Relaxed structures from a DFT study of W at the Σ9 (221)[1-10] symmetric tilt grain boundary in fcc Rh

They can include metastable forms and reference structures, such as a clean host or a free molecule. Learned potentials proposed many of the starting structures, and made any amorphous part.

A periodic cell (Rh151W), relaxed in r2SCAN with the first 24 atoms held:
152
Lattice="5.3749 8.0623 0 -5.3749 8.0623 0 0 0 24.6096" pbc="T T T"
Rh 0.672 2.05 0.546
Rh -2.016 10.112 0.546
Rh 0.672 10.112 0.546
Rh 3.359 10.112 0.546
Rh -0.672 4.211 1.101
Rh 2.016 4.21 1.101
Rh -0.672 12.273 1.101
Rh 2.016 12.273 1.101
Rh -2.016 6.545 1.684
Rh 0.672 6.545 1.684
Rh 3.359 6.545 1.684
Rh 0.672 14.607 1.684
Rh -0.672 2.514 22.925
Rh -3.359 10.576 22.925
Rh -0.672 10.576 22.925
Rh 2.016 10.576 22.925
Rh -4.703 8.241 23.508
Rh -2.016 8.241 23.508
Rh 0.672 8.241 23.508
Rh 3.359 8.241 23.508
Rh -3.359 6.081 24.064
Rh -0.672 6.081 24.064
Rh 2.016 6.081 24.064
Rh -0.672 14.143 24.064
Rh -3.362 8.729 2.363
Rh -0.671 8.729 2.362
Rh 2.016 8.73 2.365
Rh 4.701 8.729 2.365
Rh 0.67 2.922 3.012
Rh -2.016 10.977 3.013
Rh 0.672 10.984 3.012
Rh 3.358 10.985 3.011
Rh -3.36 5.169 3.609
Rh -0.672 5.169 3.609
Rh 2.014 5.17 3.608
Rh -0.671 13.232 3.608
Rh -4.706 7.391 4.245
Rh -2.017 7.392 4.245
Rh 0.672 7.391 4.245
Rh 3.358 7.392 4.253
Rh -0.675 1.571 4.903
Rh -3.36 9.634 4.898
Rh -0.674 9.634 4.897
Rh 2.017 9.633 4.904
Rh -2.015 3.831 5.519
Rh 0.674 3.831 5.521
Rh -2.015 11.891 5.496
Rh 0.671 11.894 5.52
Rh -3.361 6.055 6.154
Rh -0.67 6.055 6.154
Rh 2.015 6.056 6.158
Rh -0.671 14.118 6.158
Rh -4.693 8.285 6.768
Rh -2.017 8.278 6.789
Rh 0.659 8.285 6.768
Rh 3.358 8.268 6.797
Rh -0.668 2.466 7.403
Rh -3.355 10.534 7.403
Rh -0.676 10.533 7.402
Rh 2.012 10.529 7.404
Rh -2.014 4.715 8.06
Rh 0.672 4.708 8.054
Rh -2.014 12.788 8.064
Rh 0.673 12.771 8.054
Rh -3.362 6.936 8.695
Rh -0.669 6.936 8.696
Rh 2.031 6.913 8.753
Rh -0.688 14.975 8.753
Rh 0.66 1.095 9.287
Rh -2.016 9.185 9.295
Rh 0.683 9.157 9.288
Rh 3.359 9.188 9.292
Rh -0.666 3.374 9.933
Rh 2.01 11.438 9.934
Rh 2.023 3.4 9.951
Rh -0.679 11.462 9.951
W 3.358 5.545 10.613
Rh -2.016 5.559 10.621
Rh 0.676 5.559 10.623
Rh 0.666 13.621 10.623
Rh -3.364 7.902 11.209
Rh -0.667 7.902 11.208
Rh 2.027 7.914 11.225
Rh 4.692 7.912 11.221
Rh 0.678 2.015 11.753
Rh -2.017 10.055 11.757
Rh 0.661 10.078 11.753
Rh 3.358 10.079 11.753
Rh -3.367 6.013 12.849
Rh -0.67 6.013 12.849
Rh 2.017 5.978 12.834
Rh -0.68 14.042 12.834
Rh -2.018 3.862 13.412
Rh 0.664 3.85 13.425
Rh -2.017 11.907 13.409
Rh 0.675 11.914 13.424
Rh -0.677 1.506 13.978
Rh -3.362 9.574 13.98
Rh -0.677 9.574 13.98
Rh 2.013 9.568 13.977
Rh -4.699 7.4 14.675
Rh -2.017 7.394 14.669
Rh 0.665 7.4 14.675
Rh 3.357 7.386 14.658
Rh -3.363 5.146 15.32
Rh -0.67 5.146 15.32
Rh 2.019 5.14 15.318
Rh -0.678 13.203 15.319
Rh 0.669 2.892 15.918
Rh -2.017 10.949 15.921
Rh 0.671 10.954 15.917
Rh 3.357 10.955 15.914
Rh 2.017 8.731 16.547
Rh 4.699 8.731 16.547
Rh -3.362 8.731 16.551
Rh -0.671 8.732 16.551
Rh -2.017 6.494 17.211
Rh 0.672 6.493 17.21
Rh 3.358 6.492 17.205
Rh 0.67 14.556 17.211
Rh -0.675 4.232 17.823
Rh 2.012 4.23 17.824
Rh -0.674 12.293 17.824
Rh 2.012 12.294 17.823
Rh 0.67 2.013 18.458
Rh -2.017 10.072 18.455
Rh 0.671 10.076 18.458
Rh 3.358 10.076 18.457
Rh -3.361 7.857 19.093
Rh -0.671 7.857 19.093
Rh 2.016 7.857 19.09
Rh 4.702 7.857 19.09
Rh -2.018 5.597 19.705
Rh 0.669 5.597 19.705
Rh 3.357 5.596 19.703
Rh 0.669 13.659 19.705
Rh -0.674 3.358 20.365
Rh 2.012 3.357 20.365
Rh -0.673 11.42 20.365
Rh 2.013 11.42 20.365
Rh 0.67 1.134 21
Rh -2.017 9.197 20.997
Rh 0.671 9.196 21
Rh 3.358 9.196 20.997
Rh -3.361 6.949 21.596
Rh -0.673 6.949 21.597
Rh 2.014 6.949 21.596
Rh -0.673 15.011 21.596
Rh -2.017 4.699 22.245
Rh 0.67 4.7 22.245
Rh -2.017 12.762 22.243
Rh 0.671 12.762 22.245

A slab (Rh151W, net moment 5.8 μB), relaxed in r2SCAN with the first 24 atoms held:
152
Lattice="5.3749 8.0623 0 -5.3749 8.0623 0 0 0 36.47" pbc="T T F"
Rh -0.674 2.498 16.539
Rh -3.361 10.56 16.539
Rh -0.673 10.56 16.539
Rh 2.014 10.56 16.539
Rh -4.705 8.234 17.149
Rh -2.017 8.234 17.149
Rh 0.67 8.234 17.149
Rh 3.358 8.234 17.149
Rh -3.361 6.07 17.683
Rh -0.674 6.07 17.683
Rh 2.014 6.069 17.683
Rh -0.673 14.132 17.683
Rh 0.67 2.067 18.78
Rh -2.017 10.13 18.78
Rh 0.67 10.13 18.78
Rh 3.358 10.13 18.78
Rh -0.674 4.225 19.342
Rh 2.014 4.225 19.342
Rh -0.673 12.287 19.342
Rh 2.014 12.287 19.342
Rh -2.017 6.571 19.915
Rh 0.67 6.571 19.915
Rh 3.358 6.571 19.915
Rh 0.67 14.633 19.915
Rh -3.365 5.971 6.5
Rh -0.677 5.971 6.5
Rh 2.01 5.971 6.5
Rh -0.677 14.033 6.5
Rh -2.021 3.79 7.076
Rh 0.666 3.79 7.076
Rh -2.021 11.852 7.076
Rh 0.666 11.852 7.076
Rh -0.677 1.584 7.682
Rh -3.365 9.647 7.682
Rh -0.677 9.647 7.682
Rh 2.01 9.647 7.682
Rh -4.706 7.411 8.236
Rh -2.019 7.411 8.237
Rh 0.669 7.411 8.237
Rh 3.356 7.411 8.236
Rh -3.36 5.15 8.933
Rh -0.673 5.15 8.934
Rh 2.014 5.15 8.933
Rh -0.673 13.212 8.933
Rh 0.671 2.882 9.569
Rh -2.016 10.944 9.569
Rh 0.671 10.944 9.569
Rh 3.359 10.944 9.569
Rh -3.36 8.699 10.166
Rh -0.673 8.699 10.166
Rh 2.014 8.699 10.166
Rh 4.702 8.699 10.166
Rh -2.017 6.474 10.822
Rh 0.67 6.474 10.822
Rh 3.357 6.474 10.822
Rh 0.67 14.536 10.822
Rh -0.675 4.231 11.431
Rh 2.013 4.231 11.431
Rh -0.675 12.294 11.431
Rh 2.012 12.294 11.431
Rh 0.669 2.007 12.081
Rh -2.018 10.069 12.081
Rh 0.669 10.069 12.081
Rh 3.357 10.069 12.081
Rh -3.361 7.854 12.703
Rh -0.674 7.854 12.704
Rh 2.014 7.854 12.703
Rh 4.701 7.854 12.703
Rh -2.018 5.595 13.331
Rh 0.67 5.595 13.331
Rh 3.357 5.595 13.331
Rh 0.67 13.658 13.331
Rh -0.675 3.348 13.989
Rh 2.012 3.347 13.989
Rh -0.675 11.41 13.988
Rh 2.012 11.41 13.989
Rh 0.669 1.122 14.62
Rh -2.018 9.184 14.62
Rh 0.669 9.184 14.62
Rh 3.357 9.184 14.62
Rh -3.362 6.948 15.224
Rh -0.675 6.948 15.224
Rh 2.013 6.948 15.224
Rh -0.675 15.011 15.224
Rh -2.019 4.691 15.861
Rh 0.669 4.691 15.861
Rh -2.018 12.753 15.861
Rh 0.668 12.753 15.861
Rh -3.363 8.751 20.602
Rh -0.675 8.754 20.609
Rh 2.013 8.751 20.601
Rh 4.7 8.754 20.61
Rh 0.668 2.946 21.248
Rh 3.357 11.008 21.248
Rh -2.02 11.006 21.254
Rh 0.67 11.006 21.253
Rh -0.675 5.19 21.849
Rh -0.675 13.248 21.828
Rh -3.364 5.189 21.851
Rh 2.015 5.189 21.851
Rh -4.709 7.41 22.485
Rh -2.02 7.412 22.482
Rh 0.67 7.411 22.482
Rh 3.358 7.41 22.484
Rh -0.674 1.59 23.143
Rh -3.355 9.663 23.123
Rh -0.674 9.655 23.149
Rh 2.007 9.662 23.123
Rh -2.021 3.851 23.768
Rh 0.673 3.85 23.767
Rh -2.014 11.918 23.773
Rh 0.667 11.916 23.772
Rh -3.363 6.068 24.386
Rh -0.674 6.071 24.393
Rh 2.014 6.067 24.385
Rh -0.675 14.143 24.411
Rh -4.718 8.284 25.046
Rh -2.022 8.287 25.044
Rh 0.672 8.287 25.044
Rh 3.368 8.283 25.045
Rh -0.674 2.476 25.647
Rh -3.374 10.511 25.642
Rh 2.025 10.511 25.643
Rh -0.674 10.533 25.653
Rh -2.024 4.7 26.302
Rh 0.677 4.699 26.302
Rh -2.002 12.781 26.307
Rh 0.656 12.78 26.307
Rh -3.391 6.946 26.905
Rh -0.673 6.947 26.904
Rh 2.045 6.944 26.904
W -0.674 14.994 26.983
Rh 0.659 1.129 27.535
Rh -2.022 9.217 27.536
Rh 0.675 9.216 27.535
Rh 3.37 9.192 27.535
Rh -0.676 3.415 28.218
Rh 2.022 3.432 28.229
Rh -0.675 11.476 28.24
Rh 2.002 11.494 28.231
Rh 3.36 5.65 28.815
Rh -2.012 5.652 28.785
Rh 0.658 5.652 28.784
Rh 0.662 13.713 28.814
Rh -3.367 7.861 29.409
Rh -0.678 7.855 29.386
Rh 2.013 7.86 29.407
Rh 4.698 7.852 29.403
Rh 0.675 2.006 29.962
Rh -2.024 10.04 29.965
Rh 0.668 10.04 29.965
Rh 3.346 10.068 29.961

A slab (Rh151W, net moment 4 μB), relaxed in r2SCAN with the first 24 atoms held:
152
Lattice="5.3749 8.0623 0 -5.3749 8.0623 0 0 0 36.47" pbc="T T F"
Rh -0.674 2.498 16.539
Rh -3.361 10.56 16.539
Rh -0.673 10.56 16.539
Rh 2.014 10.56 16.539
Rh -4.705 8.234 17.149
Rh -2.017 8.234 17.149
Rh 0.67 8.234 17.149
Rh 3.358 8.234 17.149
Rh -3.361 6.07 17.683
Rh -0.674 6.07 17.683
Rh 2.014 6.069 17.683
Rh -0.673 14.132 17.683
Rh 0.67 2.067 18.78
Rh -2.017 10.13 18.78
Rh 0.67 10.13 18.78
Rh 3.358 10.13 18.78
Rh -0.674 4.225 19.342
Rh 2.014 4.225 19.342
Rh -0.673 12.287 19.342
Rh 2.014 12.287 19.342
Rh -2.017 6.571 19.915
Rh 0.67 6.571 19.915
Rh 3.358 6.571 19.915
Rh 0.67 14.633 19.915
Rh -3.365 5.971 6.501
Rh -0.677 5.971 6.501
Rh 2.01 5.971 6.501
Rh -0.677 14.033 6.501
Rh -2.021 3.79 7.076
Rh 0.666 3.79 7.076
Rh -2.021 11.853 7.076
Rh 0.666 11.852 7.076
Rh -0.677 1.584 7.683
Rh -3.365 9.647 7.683
Rh -0.677 9.646 7.683
Rh 2.01 9.647 7.683
Rh -4.706 7.411 8.237
Rh -2.019 7.411 8.237
Rh 0.669 7.411 8.237
Rh 3.356 7.411 8.237
Rh -3.36 5.15 8.934
Rh -0.673 5.15 8.934
Rh 2.014 5.15 8.934
Rh -0.673 13.212 8.934
Rh 0.671 2.882 9.569
Rh -2.016 10.944 9.569
Rh 0.671 10.944 9.569
Rh 3.359 10.944 9.569
Rh -3.36 8.699 10.166
Rh -0.673 8.699 10.166
Rh 2.014 8.699 10.166
Rh 4.702 8.699 10.166
Rh -2.017 6.474 10.823
Rh 0.67 6.474 10.823
Rh 3.357 6.474 10.823
Rh 0.67 14.536 10.823
Rh -0.675 4.231 11.432
Rh 2.013 4.231 11.431
Rh -0.675 12.294 11.431
Rh 2.013 12.294 11.432
Rh 0.669 2.007 12.082
Rh -2.018 10.069 12.082
Rh 0.669 10.069 12.082
Rh 3.357 10.069 12.082
Rh -3.361 7.854 12.704
Rh -0.674 7.854 12.704
Rh 2.014 7.854 12.704
Rh 4.701 7.854 12.704
Rh -2.018 5.595 13.331
Rh 0.67 5.595 13.331
Rh 3.357 5.595 13.331
Rh 0.67 13.658 13.331
Rh -0.675 3.347 13.989
Rh 2.012 3.348 13.989
Rh -0.675 11.41 13.989
Rh 2.012 11.41 13.989
Rh 0.669 1.122 14.62
Rh -2.018 9.185 14.62
Rh 0.669 9.184 14.62
Rh 3.356 9.184 14.62
Rh -3.363 6.948 15.224
Rh -0.675 6.948 15.224
Rh 2.012 6.948 15.224
Rh -0.675 15.01 15.224
Rh -2.019 4.691 15.862
Rh 0.669 4.69 15.861
Rh -2.019 12.753 15.861
Rh 0.668 12.753 15.861
Rh -3.364 8.755 20.604
Rh -0.674 8.755 20.605
Rh 2.012 8.754 20.608
Rh 4.7 8.754 20.609
Rh 0.67 2.942 21.248
Rh 0.668 11.005 21.249
Rh -2.019 11.005 21.253
Rh 3.356 11.006 21.253
Rh -0.674 5.189 21.85
Rh 2.015 5.188 21.846
Rh -0.676 13.252 21.845
Rh -3.363 5.188 21.85
Rh -4.705 7.412 22.481
Rh -2.019 7.405 22.463
Rh 0.667 7.412 22.481
Rh 3.355 7.411 22.48
Rh -0.672 1.595 23.145
Rh -3.36 9.657 23.14
Rh -0.675 9.657 23.141
Rh 2.012 9.657 23.144
Rh 0.66 3.866 23.748
Rh 0.681 11.928 23.748
Rh -2.017 3.856 23.772
Rh -2.017 11.913 23.768
Rh -3.358 6.073 24.396
Rh -0.678 6.071 24.395
Rh 2.009 6.068 24.39
Rh -0.671 14.129 24.389
Rh -4.704 8.293 25.038
Rh -2.018 8.306 25.041
Rh 0.667 8.294 25.038
Rh 3.357 8.293 25.048
Rh -0.671 2.469 25.652
Rh -3.349 10.525 25.657
Rh -0.686 10.525 25.657
Rh 2.011 10.531 25.651
Rh -2.017 4.701 26.31
Rh 0.679 4.678 26.297
Rh 0.662 12.74 26.296
Rh -2.017 12.764 26.299
Rh 2.006 6.941 26.902
Rh -3.344 6.969 26.91
Rh -0.688 6.968 26.909
Rh -0.665 15.002 26.903
Rh 0.704 1.147 27.541
Rh 0.637 9.21 27.54
Rh 3.358 9.214 27.536
W -2.019 9.191 27.619
Rh -0.671 3.415 28.225
Rh 2.021 3.392 28.214
Rh -0.683 11.453 28.211
Rh 2.007 11.478 28.226
Rh -2.02 5.644 28.804
Rh 3.354 5.644 28.774
Rh 0.658 5.664 28.785
Rh 0.676 13.726 28.786
Rh -3.357 7.849 29.415
Rh -0.685 7.849 29.415
Rh 4.681 7.849 29.389
Rh 2.027 7.85 29.389
Rh 0.668 1.975 29.969
Rh -2.021 10.04 29.996
Rh 0.664 10.037 29.97
Rh 3.353 10.036 29.955

A slab (Rh151W, net moment 5.7 μB), relaxed in r2SCAN with the first 24 atoms held:
152
Lattice="5.3749 8.0623 0 -5.3749 8.0623 0 0 0 36.47" pbc="T T F"
Rh -0.674 2.498 16.539
Rh -3.361 10.56 16.539
Rh -0.673 10.56 16.539
Rh 2.014 10.56 16.539
Rh -4.705 8.234 17.149
Rh -2.017 8.234 17.149
Rh 0.67 8.234 17.149
Rh 3.358 8.234 17.149
Rh -3.361 6.07 17.683
Rh -0.674 6.07 17.683
Rh 2.014 6.069 17.683
Rh -0.673 14.132 17.683
Rh 0.67 2.067 18.78
Rh -2.017 10.13 18.78
Rh 0.67 10.13 18.78
Rh 3.358 10.13 18.78
Rh -0.674 4.225 19.342
Rh 2.014 4.225 19.342
Rh -0.673 12.287 19.342
Rh 2.014 12.287 19.342
Rh -2.017 6.571 19.915
Rh 0.67 6.571 19.915
Rh 3.358 6.571 19.915
Rh 0.67 14.633 19.915
Rh -3.365 5.971 6.5
Rh -0.678 5.971 6.5
Rh 2.01 5.971 6.5
Rh -0.678 14.033 6.5
Rh -2.021 3.79 7.075
Rh 0.666 3.79 7.075
Rh -2.021 11.852 7.075
Rh 0.666 11.852 7.075
Rh -0.677 1.584 7.681
Rh -3.365 9.647 7.681
Rh -0.678 9.646 7.681
Rh 2.01 9.647 7.682
Rh -4.707 7.411 8.236
Rh -2.019 7.411 8.236
Rh 0.668 7.411 8.236
Rh 3.356 7.411 8.236
Rh -3.361 5.15 8.932
Rh -0.673 5.15 8.932
Rh 2.014 5.15 8.932
Rh -0.673 13.212 8.932
Rh 0.671 2.881 9.568
Rh -2.016 10.944 9.568
Rh 0.671 10.944 9.568
Rh 3.358 10.944 9.568
Rh -3.361 8.699 10.165
Rh -0.673 8.699 10.165
Rh 2.014 8.699 10.165
Rh 4.702 8.699 10.165
Rh -2.018 6.474 10.822
Rh 0.67 6.474 10.822
Rh 3.357 6.474 10.822
Rh 0.67 14.536 10.822
Rh -0.675 4.231 11.43
Rh 2.012 4.231 11.431
Rh -0.675 12.294 11.431
Rh 2.012 12.293 11.431
Rh 0.669 2.007 12.081
Rh -2.019 10.069 12.081
Rh 0.669 10.069 12.081
Rh 3.356 10.069 12.081
Rh -3.361 7.854 12.703
Rh -0.674 7.854 12.703
Rh 2.014 7.854 12.703
Rh 4.701 7.854 12.703
Rh -2.018 5.595 13.33
Rh 0.67 5.595 13.33
Rh 3.357 5.595 13.33
Rh 0.67 13.657 13.33
Rh -0.675 3.347 13.988
Rh 2.012 3.347 13.988
Rh -0.675 11.409 13.988
Rh 2.012 11.409 13.988
Rh 0.669 1.122 14.62
Rh -2.019 9.184 14.62
Rh 0.669 9.184 14.62
Rh 3.356 9.184 14.62
Rh -3.363 6.948 15.224
Rh -0.675 6.948 15.224
Rh 2.012 6.948 15.224
Rh -0.675 15.01 15.224
Rh -2.019 4.69 15.861
Rh 0.668 4.691 15.861
Rh -2.019 12.753 15.861
Rh 0.669 12.753 15.861
Rh -3.361 8.756 20.607
Rh -0.675 8.751 20.609
Rh 2.012 8.756 20.607
Rh 4.7 8.756 20.608
Rh 0.669 2.948 21.253
Rh -2.017 11.008 21.253
Rh 0.668 11.008 21.254
Rh 3.356 11.011 21.253
Rh -3.363 5.19 21.849
Rh 2.015 5.191 21.849
Rh -0.674 5.193 21.851
Rh -0.674 13.252 21.854
Rh -4.708 7.415 22.479
Rh -2.021 7.416 22.484
Rh 0.672 7.417 22.483
Rh 3.359 7.415 22.479
Rh -0.673 1.598 23.143
Rh -0.674 9.649 23.128
Rh -3.359 9.662 23.146
Rh 2.013 9.662 23.146
Rh -2.017 3.864 23.769
Rh 0.673 3.863 23.769
Rh -2.016 11.919 23.772
Rh 0.67 11.919 23.771
Rh -3.352 6.088 24.377
Rh -0.673 6.084 24.396
Rh 2.005 6.089 24.377
Rh -0.674 14.136 24.392
Rh -4.703 8.295 25.047
Rh -2.015 8.307 25.048
Rh 0.667 8.306 25.049
Rh 3.355 8.296 25.047
Rh -3.365 10.543 25.649
Rh -0.672 2.481 25.653
Rh 2.021 10.544 25.65
Rh -0.672 10.563 25.68
Rh -2.015 4.713 26.305
Rh 0.672 4.712 26.305
Rh -2.008 12.761 26.319
Rh 0.664 12.761 26.318
Rh -3.368 6.934 26.907
Rh 2.025 6.935 26.907
Rh -0.671 6.952 26.92
Rh -0.672 15.007 26.912
Rh 0.674 1.153 27.544
Rh -2.008 9.242 27.549
Rh 0.664 9.241 27.547
Rh 3.358 9.216 27.543
Rh -0.673 3.426 28.232
Rh 2.012 3.419 28.226
W -0.674 11.452 28.248
Rh 2.017 11.483 28.226
Rh 3.38 5.62 28.805
Rh -2.028 5.663 28.793
Rh 0.678 5.662 28.792
Rh 0.643 13.678 28.804
Rh -3.36 7.876 29.401
Rh -0.675 7.873 29.409
Rh 2.008 7.877 29.402
Rh 4.7 7.856 29.394
Rh 0.664 1.988 29.969
Rh -1.99 10.086 29.989
Rh 0.64 10.087 29.988
Rh 3.362 10.05 29.968
